Relaxed structures: Pnma Li3PO4(110) on P42/mnm SnO2(101)

1 cell of Li3PO4(110) on 2 of SnO2(101), with [001] along [010]; the film is strained by −2.5% and −4.8% in the plane and +2.9% along its normal. The learned potential PET-MAD placed the film on the substrate, for up to three pairs of terminations. DFT then relaxed up to 6 Å on each side of the interface, with the rest of the substrate held and the rest of the film rigid, and the same atoms of each slab alone.

The interface (42 Li, 112 O, 14 P and 28 Sn atoms), relaxed in r2SCAN+rVV10:
196
Lattice="4.7519 0 0 0 11.4633 0 0 0 51.2" pbc="T T F"
O 0.876 0.989 6.599
O 1.494 3.851 6.598
O 0.876 6.72 6.599
O 1.494 9.583 6.598
Sn 2.195 2.227 7.471
Sn 0.182 5.092 7.472
Sn 2.195 7.959 7.471
Sn 0.182 10.824 7.472
O 3.286 0.513 8.17
O 3.84 3.379 8.172
O 3.286 6.245 8.17
O 3.84 9.11 8.172
O 1.455 2.027 9.353
O 0.92 4.892 9.354
O 1.455 7.759 9.353
O 0.92 10.623 9.354
Sn 2.407 0.357 10.079
Sn 4.72 3.222 10.079
Sn 2.407 6.088 10.079
Sn 4.72 8.953 10.079
O 3.825 1.568 10.9
O 3.3 4.433 10.898
O 3.825 7.3 10.9
O 3.3 10.165 10.898
O 1.452 0.232 11.927
O 0.923 3.098 11.927
O 1.452 5.964 11.927
O 0.923 8.829 11.927
Sn 0 1.436 12.739
Sn 2.376 4.302 12.739
Sn 0 7.168 12.739
Sn 2.376 10.034 12.739
O 3.3 2.64 13.551
O 3.828 5.506 13.551
O 3.3 8.372 13.551
O 3.828 11.238 13.551
O 0.923 1.306 14.584
O 1.452 4.172 14.584
O 0.923 7.037 14.584
O 1.452 9.903 14.584
Sn 2.376 2.51 15.396
Sn 0 5.376 15.396
Sn 2.376 8.242 15.396
Sn 0 11.107 15.396
O 3.3 0.848 16.208
O 3.828 3.714 16.208
O 3.3 6.58 16.208
O 3.828 9.446 16.208
O 1.452 2.38 17.241
O 0.923 5.246 17.241
O 1.452 8.111 17.241
O 0.923 10.977 17.241
Sn 2.376 0.718 18.053
Sn 0 3.584 18.053
Sn 2.376 6.45 18.053
Sn 0 9.316 18.053
O 3.828 1.922 18.865
O 3.3 4.788 18.865
O 3.828 7.654 18.865
O 3.3 10.52 18.865
O 1.425 0.587 19.887
O 0.902 3.482 19.901
O 1.474 6.335 19.903
O 0.921 9.166 19.903
Sn 0.008 1.81 20.703
Sn 2.391 4.68 20.711
Sn 0.029 7.495 20.728
Sn 2.316 10.394 20.695
O 3.796 0.112 21.428
O 3.199 2.916 21.37
O 3.849 5.885 21.55
O 3.334 8.76 21.455
O 1.488 4.551 22.536
O 0.834 1.61 22.62
O 1.436 10.248 22.627
O 0.954 7.396 22.65
Sn 2.405 2.833 23.253
Sn 2.557 8.533 23.286
Sn 4.503 11.363 23.291
Sn 4.727 5.656 23.468
O 3.955 3.903 23.906
O 3.218 1.204 24.148
O 3.387 7.008 24.252
O 3.779 9.803 24.267
Li 4.471 2.527 25.118
O 1.649 3.089 25.22
O 1.089 5.556 25.304
Li 1.938 1.146 25.852
Li 2.542 6.697 25.853
P 1.824 4.4 26.061
O 3.259 4.842 26.312
O 0.02 1.087 26.362
O 1.238 4.115 27.439
Li 4.024 9.656 27.547
O 2.547 1.051 27.586
P 4.085 1.03 27.732
O 2.211 7.028 27.727
Li 4.199 3.955 27.76
Li 4.112 6.588 27.803
O 2.161 9.513 27.781
O 0.112 8.197 28.455
P 1.664 8.259 28.489
O 4.51 11.218 28.485
O 4.444 2.271 28.567
Li 1.632 2.479 28.57
Li 1.713 11.123 28.601
Li 2.071 5.373 28.673
O 3.939 5.235 29.071
O 2.106 8.23 29.975
Li 4.059 8.213 30.269
Li 4.551 2.422 30.424
O 1.331 5.264 30.379
Li 4.513 11.043 30.437
O 1.716 2.278 30.548
P 4.547 5.275 30.48
O 1.725 11.246 30.557
O 4.098 6.558 31.189
P 2.202 1.032 31.314
O 4.089 4.039 31.265
Li 2.117 6.715 31.286
O 3.739 1.037 31.35
Li 2.172 3.892 31.372
Li 1.652 9.556 31.367
O 4.497 9.498 31.66
O 1.691 1.058 32.767
Li 4.537 1.002 33.062
Li 4.07 3.843 33.14
Li 4.016 6.667 33.053
O 2.449 9.522 33.077
P 3.987 9.526 33.113
O 2.098 6.555 33.246
O 2.095 4.052 33.274
O 4.468 10.785 33.847
O 4.475 8.283 33.877
O 0.073 5.313 34.046
P 1.611 5.311 34.009
Li 1.694 10.992 33.983
Li 2.16 2.372 34.062
Li 1.64 8.169 34.068
O 4.066 2.313 34.356
O 2.121 5.338 35.462
Li 4.548 10.946 35.748
O 1.362 2.339 35.773
P 4.576 2.341 35.808
Li 4.027 5.281 35.758
Li 4.492 8.121 35.837
O 1.713 10.834 35.944
O 1.72 8.332 35.969
O 4.091 3.599 36.544
O 4.09 1.097 36.572
Li 2.117 3.809 36.678
P 2.202 9.59 36.706
O 3.739 9.594 36.742
Li 2.172 0.986 36.764
Li 1.652 6.65 36.758
O 4.497 6.592 37.052
O 1.691 9.615 38.159
Li 4.016 3.761 38.444
Li 4.07 0.937 38.532
O 2.449 6.616 38.468
P 3.987 6.62 38.505
Li 4.537 9.56 38.453
O 2.098 3.649 38.638
O 2.095 1.146 38.666
O 4.468 7.882 39.24
O 4.481 5.381 39.267
O 0.075 2.396 39.447
P 1.612 2.409 39.393
Li 1.679 8.055 39.356
Li 1.643 5.261 39.464
Li 2.134 10.927 39.478
O 4.076 10.886 39.8
O 2.155 2.424 40.83
Li 4.56 7.971 41.148
Li 4.054 2.361 41.169
Li 4.511 5.114 41.235
O 1.742 5.356 41.333
O 1.725 7.841 41.288
O 1.339 10.901 41.29
P 4.541 10.852 41.268
Li 2.12 1.001 41.942
Li 2.218 9.408 42.022
O 4.066 9.598 41.987
O 4.007 0.613 42.052
P 2.22 6.604 42.087
O 3.76 6.618 42.103
Li 1.7 3.693 42.198
O 4.577 3.607 42.408
O 1.708 6.657 43.529
O 2.54 3.508 43.822
Li 4.584 6.409 43.756
Li 4.215 0.775 43.892
P 4.075 3.538 43.901
O 4.617 2.279 44.563
O 4.54 4.809 44.639
Li 1.682 4.936 44.609

The strained slab of Pnma Li3PO4(110) alone (42 Li, 56 O and 14 P atoms), relaxed in r2SCAN+rVV10:
112
Lattice="4.7519 0 0 0 11.4633 0 0 0 33.6" pbc="T T F"
Li 4.497 2.753 7.087
O 1.649 2.879 7.067
O 1.571 5.407 7.164
P 2.107 4.145 7.819
Li 1.963 6.94 7.802
Li 1.607 1.26 7.925
O 3.645 4.175 7.908
O 4.49 1.041 8.171
O 1.597 4.051 9.306
Li 4.477 3.956 9.53
O 2.425 1.039 9.584
P 3.968 1.054 9.609
O 2.186 7.028 9.65
Li 3.973 9.692 9.633
Li 4.074 6.63 9.738
O 2.126 9.509 9.692
O 4.437 2.289 10.391
O 0.095 8.206 10.391
P 1.648 8.259 10.423
O 4.459 11.264 10.387
Li 1.67 2.533 10.467
Li 2.127 5.298 10.545
Li 1.629 11.136 10.531
O 4.023 5.229 10.904
O 2.107 8.237 11.894
Li 4.057 8.204 12.205
Li 4.539 2.415 12.257
O 1.362 5.266 12.269
P 4.575 5.266 12.337
Li 4.505 11.063 12.332
O 1.708 2.276 12.441
O 1.719 11.239 12.457
O 4.097 4.035 13.12
O 4.102 6.542 13.054
P 2.201 1.033 13.199
O 3.739 1.038 13.235
Li 2.117 6.716 13.171
Li 2.172 3.893 13.258
Li 1.652 9.557 13.252
O 4.497 9.499 13.546
O 1.691 1.059 14.652
Li 4.537 1.003 14.947
Li 4.015 6.668 14.938
Li 4.07 3.844 15.026
O 2.449 9.523 14.962
P 3.986 9.527 14.998
O 2.097 6.556 15.131
O 2.095 4.053 15.159
O 4.468 10.786 15.732
O 4.475 8.284 15.762
Li 2.16 2.373 15.947
O 0.073 5.314 15.931
P 1.611 5.312 15.894
Li 1.694 10.994 15.868
Li 1.64 8.17 15.953
O 4.066 2.314 16.241
O 2.121 5.339 17.347
Li 4.026 5.282 17.643
Li 4.548 10.947 17.633
O 1.361 2.34 17.658
P 4.576 2.342 17.694
Li 4.492 8.122 17.722
O 1.713 10.835 17.829
O 1.72 8.333 17.855
O 4.091 3.6 18.429
O 4.09 1.098 18.457
Li 2.172 0.987 18.649
Li 2.117 3.81 18.563
Li 1.652 6.651 18.644
P 2.201 9.591 18.591
O 3.739 9.595 18.627
O 4.497 6.593 18.937
O 1.691 9.617 20.044
Li 4.015 3.762 20.33
Li 4.537 9.561 20.339
Li 4.07 0.938 20.417
O 2.449 6.617 20.354
P 3.986 6.621 20.39
O 2.097 3.65 20.523
O 2.095 1.147 20.551
O 4.467 7.883 21.126
O 4.481 5.383 21.152
Li 1.679 8.056 21.241
O 0.075 2.397 21.332
P 1.612 2.41 21.278
Li 1.643 5.262 21.349
Li 2.133 10.928 21.364
O 4.076 10.887 21.686
O 2.155 2.425 22.715
Li 4.559 7.972 23.033
Li 4.054 2.362 23.054
Li 4.511 5.115 23.12
O 1.742 5.357 23.218
O 1.724 7.842 23.173
O 1.338 10.902 23.176
P 4.541 10.853 23.153
Li 2.12 1.002 23.827
O 4.007 0.614 23.937
Li 2.218 9.409 23.907
O 4.066 9.6 23.872
P 2.219 6.605 23.973
O 3.76 6.62 23.988
Li 1.7 3.694 24.084
O 4.576 3.608 24.294
O 1.708 6.658 25.414
Li 4.584 6.41 25.642
O 2.539 3.509 25.708
Li 4.215 0.776 25.777
P 4.075 3.539 25.786
O 4.617 2.28 26.449
O 4.54 4.81 26.524
Li 1.682 4.937 26.495

The interface (42 Li, 112 O, 14 P and 28 Sn atoms), relaxed in r2SCAN+rVV10:
196
Lattice="4.7519 0 0 0 11.4633 0 0 0 51.84" pbc="T T F"
O 0.876 0.989 6.596
O 1.494 3.851 6.595
O 0.876 6.72 6.596
O 1.494 9.583 6.595
Sn 2.195 2.227 7.469
Sn 0.182 5.092 7.469
Sn 2.195 7.959 7.469
Sn 0.182 10.824 7.469
O 3.286 0.513 8.167
O 3.84 3.379 8.169
O 3.286 6.245 8.167
O 3.84 9.11 8.169
O 1.455 2.027 9.35
O 0.92 4.892 9.351
O 1.455 7.759 9.35
O 0.92 10.623 9.351
Sn 2.407 0.357 10.076
Sn 4.72 3.222 10.077
Sn 2.407 6.088 10.076
Sn 4.72 8.953 10.077
O 3.825 1.568 10.897
O 3.3 4.433 10.895
O 3.825 7.3 10.897
O 3.3 10.165 10.895
O 1.452 0.232 11.924
O 0.923 3.098 11.924
O 1.452 5.964 11.924
O 0.923 8.829 11.924
Sn 0 1.436 12.736
Sn 2.376 4.302 12.736
Sn 0 7.168 12.736
Sn 2.376 10.034 12.736
O 3.3 2.64 13.549
O 3.828 5.506 13.549
O 3.3 8.372 13.549
O 3.828 11.238 13.549
O 0.923 1.306 14.581
O 1.452 4.172 14.581
O 0.923 7.037 14.581
O 1.452 9.903 14.581
Sn 2.376 2.51 15.393
Sn 0 5.376 15.393
Sn 2.376 8.242 15.393
Sn 0 11.107 15.393
O 3.3 0.848 16.206
O 3.828 3.714 16.206
O 3.3 6.58 16.206
O 3.828 9.446 16.206
O 1.452 2.38 17.238
O 0.923 5.246 17.238
O 1.452 8.111 17.238
O 0.923 10.977 17.238
Sn 2.376 0.718 18.05
Sn 0 3.584 18.05
Sn 2.376 6.45 18.05
Sn 0 9.316 18.05
O 3.828 1.922 18.863
O 3.3 4.788 18.863
O 3.828 7.654 18.863
O 3.3 10.52 18.863
O 1.44 0.57 19.892
O 0.947 3.453 19.889
O 1.453 6.331 19.883
O 0.908 9.185 19.899
Sn 0.052 1.797 20.705
Sn 2.37 4.685 20.703
Sn 4.732 7.527 20.703
Sn 2.34 10.379 20.707
O 3.326 2.992 21.422
O 3.77 0.171 21.478
O 3.875 5.83 21.457
O 3.298 8.774 21.519
O 0.997 7.337 22.483
O 0.923 1.645 22.634
O 1.499 4.466 22.595
O 1.364 10.26 22.608
Sn 2.602 2.791 23.275
Sn 0.026 5.711 23.328
Sn 4.529 11.392 23.329
Sn 2.351 8.565 23.371
O 3.44 7.019 24.042
O 3.821 4.15 24.149
O 3.323 1.239 24.259
O 3.68 9.846 24.255
O 1.192 8.356 25.229
Li 3.05 5.4 25.44
O 1.027 5.851 25.389
Li 4.062 8.37 25.403
P 1.438 7.159 26.197
Li 0.488 4.231 26.428
O 2.914 7.12 26.521
O 3.444 4.139 26.789
O 0.646 7.259 27.503
Li 2.921 1.382 28.052
O 1.369 4.234 28.137
P 2.914 4.196 28.214
Li 3.599 7.097 28.152
O 1.061 10.162 28.233
O 1.075 1.207 28.257
Li 2.931 9.944 28.25
O 3.367 2.947 28.99
O 3.419 5.451 28.959
Li 1.098 8.492 28.994
P 0.569 11.413 28.964
O 3.765 11.428 28.961
Li 0.576 2.798 29.077
Li 0.65 5.659 29.05
O 3.008 8.402 29.375
O 1.03 11.401 30.452
O 0.329 8.395 30.748
Li 2.978 11.389 30.714
Li 3.507 5.571 30.827
P 3.54 8.433 30.826
Li 3.449 2.728 30.886
O 0.665 2.945 30.99
O 0.67 5.445 30.975
O 3.046 7.206 31.613
O 3.077 9.7 31.556
P 1.156 4.194 31.729
Li 1.071 9.876 31.701
Li 0.606 1.254 31.782
O 2.693 4.198 31.765
Li 1.126 7.053 31.787
O 3.451 1.196 32.075
O 0.645 4.219 33.182
O 1.404 1.22 33.492
P 2.941 1.224 33.528
Li 3.491 4.164 33.477
Li 2.97 9.828 33.468
Li 3.024 7.005 33.555
O 1.049 7.214 33.689
O 1.052 9.716 33.661
O 3.422 2.483 34.262
O 3.429 11.444 34.292
Li 0.648 2.691 34.398
P 0.565 8.472 34.424
Li 1.114 5.533 34.477
O 3.78 8.475 34.461
Li 0.594 11.33 34.483
O 3.021 5.474 34.771
O 1.075 8.499 35.877
Li 3.502 2.644 36.163
O 0.316 5.5 36.188
P 3.53 5.503 36.223
Li 2.981 8.443 36.173
Li 3.447 11.282 36.252
O 0.674 0.03 36.384
O 0.667 2.532 36.359
O 3.044 4.258 36.987
O 3.045 6.76 36.959
P 1.156 1.288 37.121
Li 1.071 6.97 37.093
O 2.693 1.292 37.157
Li 1.126 4.147 37.179
Li 0.606 9.812 37.173
O 3.451 9.753 37.467
O 0.645 1.313 38.574
Li 3.491 1.258 38.868
Li 3.024 4.099 38.947
Li 2.97 6.922 38.859
O 1.404 9.777 38.883
P 2.941 9.781 38.92
O 1.049 4.308 39.081
O 1.052 6.81 39.053
O 3.431 8.541 39.687
O 3.425 11.038 39.652
P 0.565 5.568 39.811
Li 0.638 11.243 39.761
Li 1.115 2.606 39.877
O 3.78 5.574 39.866
Li 0.594 8.423 39.877
O 3.052 2.573 40.151
O 1.096 5.593 41.261
Li 3.498 11.168 41.54
O 0.319 2.551 41.63
P 3.515 2.563 41.633
Li 3.026 5.494 41.598
Li 3.444 8.283 41.633
O 0.668 11.013 41.689
O 0.668 8.514 41.783
O 3.015 1.305 42.34
Li 1.171 4.037 42.266
O 3.022 3.809 42.363
Li 1.174 1.139 42.48
P 1.158 9.791 42.484
O 2.698 9.781 42.5
Li 0.637 6.842 42.606
O 3.463 6.776 42.91
O 0.654 9.87 43.935
Li 3.508 9.714 44.15
O 1.433 6.718 44.378
P 2.999 6.766 44.392
Li 0.608 8.315 44.972
O 3.441 8.081 45.066
O 3.511 5.548 45.15
Li 0.54 5.415 45.279

The strained slab of Pnma Li3PO4(110) alone (42 Li, 56 O and 14 P atoms), relaxed in r2SCAN+rVV10:
112
Lattice="4.7519 0 0 0 11.4633 0 0 0 33.6" pbc="T T F"
Li 3.55 8.592 6.806
O 0.658 5.913 7.039
O 0.578 8.442 6.962
Li 3.493 5.685 7.125
P 1.099 7.228 7.717
O 2.668 7.279 7.728
Li 0.596 4.281 7.951
O 3.457 4.133 8.175
O 0.641 7.209 9.201
Li 3.464 7.147 9.501
Li 2.926 1.383 9.632
O 1.403 4.208 9.604
P 2.945 4.2 9.624
O 1.093 1.215 9.761
Li 2.935 9.946 9.841
O 1.087 10.175 9.752
O 3.431 5.474 10.335
O 3.432 2.973 10.417
Li 0.657 5.703 10.476
Li 1.074 8.49 10.517
P 0.592 11.424 10.476
O 3.786 11.438 10.479
Li 0.605 2.816 10.564
O 3.007 8.391 10.863
O 1.053 11.423 11.96
Li 3.503 5.58 12.244
Li 2.991 11.39 12.232
O 0.326 8.419 12.256
P 3.539 8.429 12.313
Li 3.462 2.751 12.351
O 0.67 5.452 12.432
O 0.675 2.956 12.465
O 3.059 9.695 13.036
O 3.051 7.196 13.09
P 1.16 4.211 13.2
O 2.698 4.216 13.237
Li 1.076 9.893 13.172
Li 0.611 1.272 13.253
Li 1.131 7.071 13.259
O 3.456 1.213 13.547
O 0.65 4.237 14.653
Li 3.496 4.181 14.948
Li 2.974 9.845 14.939
O 1.408 1.237 14.963
P 2.945 1.241 14.999
Li 3.029 7.022 15.027
O 1.056 9.734 15.132
O 1.054 7.231 15.161
O 3.427 2.501 15.734
O 3.434 11.461 15.764
Li 0.653 2.708 15.87
Li 1.119 5.55 15.948
P 0.57 8.489 15.896
O 3.784 8.492 15.932
Li 0.599 11.348 15.954
O 3.025 5.492 16.242
O 1.08 8.517 17.348
Li 3.507 2.661 17.634
Li 2.985 8.46 17.644
O 0.321 5.517 17.659
P 3.535 5.52 17.695
Li 3.451 11.3 17.723
O 0.671 2.55 17.83
O 0.678 0.047 17.856
O 3.05 6.777 18.43
O 3.049 4.275 18.458
P 1.16 1.305 18.592
O 2.698 1.31 18.628
Li 1.076 6.987 18.564
Li 0.611 9.829 18.645
Li 1.131 4.165 18.651
O 3.456 9.771 18.938
O 0.65 1.331 20.045
Li 3.496 1.275 20.34
Li 2.974 6.939 20.331
Li 3.029 4.116 20.419
O 1.408 9.794 20.355
P 2.945 9.799 20.391
O 1.056 6.828 20.524
O 1.054 4.325 20.552
O 3.43 11.055 21.123
O 3.435 8.558 21.159
Li 0.643 11.261 21.233
Li 1.119 2.624 21.349
P 0.57 5.586 21.282
O 3.785 5.592 21.338
Li 0.598 8.44 21.349
O 3.057 2.591 21.623
O 1.101 5.611 22.732
Li 3.502 11.186 23.012
O 0.323 2.568 23.102
P 3.52 2.58 23.105
Li 3.031 5.512 23.07
Li 3.449 8.3 23.104
O 0.673 11.03 23.161
O 0.672 8.531 23.255
Li 1.176 4.054 23.737
O 3.02 1.322 23.811
O 3.027 3.826 23.834
Li 1.179 1.157 23.951
P 1.163 9.808 23.956
O 2.702 9.799 23.971
Li 0.641 6.86 24.078
O 3.467 6.794 24.381
O 0.658 9.887 25.407
Li 3.513 9.732 25.622
O 1.437 6.736 25.85
P 3.004 6.783 25.863
Li 0.612 8.332 26.444
O 3.446 8.098 26.537
O 3.516 5.566 26.622
Li 0.545 5.433 26.751

The interface (42 Li, 112 O, 14 P and 28 Sn atoms), relaxed in r2SCAN+rVV10:
196
Lattice="4.7519 0 0 0 11.4633 0 0 0 51.84" pbc="T T F"
O 0.876 0.989 6.6
O 1.494 3.851 6.599
O 0.876 6.72 6.6
O 1.494 9.583 6.599
Sn 2.195 2.227 7.472
Sn 0.182 5.092 7.473
Sn 2.195 7.959 7.472
Sn 0.182 10.824 7.473
O 3.286 0.513 8.171
O 3.84 3.379 8.173
O 3.286 6.245 8.171
O 3.84 9.11 8.173
O 1.455 2.027 9.354
O 0.92 4.892 9.355
O 1.455 7.759 9.354
O 0.92 10.623 9.355
Sn 2.407 0.357 10.08
Sn 4.72 3.222 10.08
Sn 2.407 6.088 10.08
Sn 4.72 8.953 10.08
O 3.825 1.568 10.901
O 3.3 4.433 10.899
O 3.825 7.3 10.901
O 3.3 10.165 10.899
O 1.452 0.232 11.928
O 0.923 3.098 11.928
O 1.452 5.964 11.928
O 0.923 8.829 11.928
Sn 0 1.436 12.74
Sn 2.376 4.302 12.74
Sn 0 7.168 12.74
Sn 2.376 10.034 12.74
O 3.3 2.64 13.552
O 3.828 5.506 13.552
O 3.3 8.372 13.552
O 3.828 11.238 13.552
O 0.923 1.306 14.585
O 1.452 4.172 14.585
O 0.923 7.037 14.585
O 1.452 9.903 14.585
Sn 2.376 2.51 15.397
Sn 0 5.376 15.397
Sn 2.376 8.242 15.397
Sn 0 11.107 15.397
O 3.3 0.848 16.209
O 3.828 3.714 16.209
O 3.3 6.58 16.209
O 3.828 9.446 16.209
O 1.452 2.38 17.242
O 0.923 5.246 17.242
O 1.452 8.111 17.242
O 0.923 10.977 17.242
Sn 2.376 0.718 18.054
Sn 0 3.584 18.054
Sn 2.376 6.45 18.054
Sn 0 9.316 18.054
O 3.828 1.922 18.866
O 3.3 4.788 18.866
O 3.828 7.654 18.866
O 3.3 10.52 18.866
O 1.467 0.598 19.911
O 0.916 3.446 19.9
O 1.43 6.309 19.876
O 0.933 9.195 19.894
Sn 0.017 1.782 20.698
Sn 2.334 4.666 20.691
Sn 0.038 7.544 20.721
Sn 2.365 10.39 20.729
O 3.292 2.995 21.441
O 3.813 5.854 21.426
O 3.826 0.151 21.487
O 3.317 8.732 21.479
O 1.019 7.31 22.549
O 0.849 1.692 22.649
O 1.436 4.473 22.598
O 1.474 10.278 22.606
Sn 2.523 2.766 23.289
Sn 4.594 5.596 23.259
Sn 2.498 8.543 23.363
Sn 4.622 11.441 23.365
O 3.908 9.813 24.132
O 3.15 1.132 24.211
O 3.732 4.065 24.201
O 3.595 7.014 24.168
Li 4.694 8.366 25.025
O 1.742 8.62 25.255
Li 2.799 0.066 26.181
O 4.696 0.204 26.483
O 4.748 2.719 26.604
Li 2.846 2.96 26.615
O 3.95 8.475 26.659
P 2.421 8.582 26.692
P 0.45 1.424 27.282
O 2 1.405 27.305
O 2.085 9.93 27.335
O 1.846 7.374 27.402
Li 0.115 10.05 27.447
Li 4.606 4.252 27.557
Li 0.029 7.188 27.673
O 2.751 4.414 27.826
O 4.684 1.363 28.752
Li 2.716 1.425 29.081
O 0.635 4.392 29.199
P 2.184 4.373 29.248
Li 2.053 7.21 29.284
Li 2.111 10.107 29.29
O 0.14 9.869 29.394
O 0.146 7.358 29.503
O 2.638 3.097 29.985
Li 4.632 2.882 30.099
O 2.628 5.603 30.064
Li 0.262 0.116 30.18
O 2.879 8.633 30.219
P 4.42 8.643 30.191
Li 4.533 5.707 30.253
O 2.178 0.197 30.506
O 0.228 8.662 31.622
O 4.221 0.198 31.933
Li 2.655 3.054 31.908
Li 2.133 8.719 31.918
P 2.683 0.196 31.969
Li 2.599 5.879 31.997
O 4.572 3.166 32.104
O 4.579 5.668 32.13
O 2.197 1.44 32.732
O 2.198 10.402 32.704
Li 0.224 10.191 32.838
Li 0.279 1.551 32.925
P 0.308 4.41 32.866
O 1.846 4.406 32.902
Li 4.511 7.35 32.919
O 2.604 7.408 33.212
O 4.55 4.385 34.319
Li 2.644 4.441 34.614
O 0.556 7.384 34.629
Li 2.123 10.239 34.605
Li 2.177 1.6 34.693
P 2.094 7.38 34.665
O 0.202 1.39 34.827
O 0.204 10.351 34.798
O 2.575 6.121 35.399
O 2.582 8.623 35.429
Li 4.553 5.914 35.535
O 2.932 0.129 35.598
P 4.47 0.132 35.561
Li 0.267 3.071 35.614
Li 4.499 8.737 35.62
O 2.173 3.13 35.908
O 0.228 0.105 37.014
Li 2.133 0.162 37.31
O 4.221 3.104 37.325
Li 2.655 5.96 37.3
P 2.683 3.102 37.361
Li 2.599 8.785 37.389
O 4.572 6.072 37.496
O 4.579 8.574 37.522
O 2.198 1.844 38.096
O 2.197 4.346 38.124
Li 0.224 1.634 38.23
Li 0.279 4.457 38.316
P 0.308 7.316 38.258
O 1.846 7.312 38.294
Li 4.511 10.256 38.311
O 2.604 10.314 38.604
O 4.547 7.309 39.715
Li 2.137 1.708 39.974
Li 2.631 7.354 40.017
O 0.54 10.349 40.014
P 2.077 10.307 40.047
Li 2.189 4.554 40.072
O 0.224 1.847 40.169
O 0.187 4.351 40.193
O 2.592 0.085 40.8
O 2.538 9.051 40.799
P 4.49 3.084 40.943
Li 4.523 8.875 40.905
O 2.945 3.057 40.984
Li 0.254 6.021 41.047
Li 4.526 0.253 41.06
O 2.196 6.043 41.347
O 0.269 3.084 42.378
Li 2.112 3.265 42.589
Li 2.636 0.218 42.662
Li 2.602 8.943 42.695
P 2.665 6.066 42.828
O 4.218 6.086 42.822
O 4.562 9.131 42.824
O 4.483 0.165 42.989
Li 0.275 4.557 43.504
O 2.154 7.328 43.525
O 2.188 4.81 43.571
Li 0.306 7.54 43.618
P 0.243 10.362 43.673
O 1.803 10.395 43.688
O 4.508 10.175 45.112
Li 2.702 10.125 45.24

The strained slab of Pnma Li3PO4(110) alone (42 Li, 56 O and 14 P atoms), relaxed in r2SCAN+rVV10:
112
Lattice="4.7519 0 0 0 11.4633 0 0 0 33.6" pbc="T T F"
Li 0.313 8.911 6.633
O 2.116 8.844 6.798
P 2.617 8.644 8.228
O 4.178 8.604 8.201
O 4.556 2.716 8.324
Li 2.684 11.451 8.263
O 4.532 0.196 8.352
Li 2.651 2.971 8.38
O 2.106 7.37 8.904
O 1.843 1.442 9.063
P 0.288 1.457 9.058
O 2.196 9.869 9.091
Li 0.261 7.308 9.221
Li 0.228 10.05 9.206
Li 4.491 4.267 9.301
O 2.644 4.433 9.524
O 4.572 1.471 10.541
Li 2.627 1.494 10.841
Li 2.157 7.262 10.837
O 0.567 4.455 10.919
P 2.114 4.429 10.96
Li 2.153 10.108 11.005
O 0.217 7.436 11.097
O 0.164 9.933 11.109
O 2.564 3.161 11.708
O 2.6 5.666 11.736
Li 4.569 2.958 11.827
Li 0.253 0.167 11.886
Li 4.518 5.812 11.924
O 2.917 8.631 11.894
P 4.456 8.675 11.857
O 2.172 0.21 12.193
O 0.23 8.664 13.304
O 4.222 0.2 13.615
Li 2.656 3.057 13.59
Li 2.135 8.721 13.6
P 2.685 0.198 13.651
Li 2.601 5.882 13.679
O 4.573 3.168 13.786
O 4.58 5.671 13.811
O 2.198 1.442 14.414
O 2.199 10.404 14.386
P 0.31 4.413 14.548
Li 0.226 10.194 14.52
Li 0.28 1.553 14.606
O 1.847 4.408 14.584
Li 4.512 7.352 14.601
O 2.606 7.41 14.894
O 4.552 4.387 16.001
Li 2.646 4.443 16.296
O 0.558 7.387 16.311
P 2.095 7.383 16.347
Li 2.124 10.242 16.287
Li 2.178 1.602 16.374
O 0.203 1.393 16.508
O 0.206 10.353 16.48
O 2.577 6.123 17.081
O 2.583 8.626 17.111
P 4.471 0.134 17.243
Li 4.554 5.916 17.217
O 2.934 0.132 17.279
Li 0.269 3.074 17.296
Li 4.5 8.74 17.302
O 2.175 3.132 17.59
O 0.23 0.107 18.696
Li 2.135 0.164 18.992
P 2.685 3.104 19.042
O 4.222 3.106 19.006
Li 2.656 5.963 18.982
Li 2.601 8.788 19.071
O 4.573 6.074 19.178
O 4.58 8.577 19.203
O 2.199 1.846 19.778
O 2.198 4.348 19.806
Li 0.226 1.636 19.912
P 0.31 7.319 19.94
Li 0.28 4.459 19.998
O 1.847 7.314 19.976
Li 4.512 10.258 19.992
O 2.606 10.316 20.286
O 4.548 7.311 21.397
Li 2.138 1.71 21.655
Li 2.633 7.357 21.699
P 2.079 10.309 21.729
O 0.542 10.351 21.696
Li 2.191 4.556 21.754
O 0.225 1.85 21.851
O 0.189 4.354 21.875
O 2.593 0.087 22.481
O 2.54 9.053 22.481
P 4.492 3.086 22.624
Li 4.524 8.877 22.587
Li 4.528 0.255 22.742
O 2.946 3.059 22.666
Li 0.255 6.023 22.729
O 2.197 6.045 23.029
O 0.271 3.087 24.059
Li 2.638 0.22 24.343
Li 2.113 3.267 24.271
Li 2.603 8.945 24.377
P 2.666 6.069 24.51
O 4.22 6.089 24.504
O 4.563 9.133 24.506
O 4.484 0.168 24.671
Li 0.277 4.56 25.186
O 2.155 7.331 25.207
O 2.189 4.812 25.253
Li 0.307 7.543 25.3
P 0.245 10.365 25.355
O 1.804 10.398 25.37
O 4.509 10.178 26.793
Li 2.703 10.127 26.922
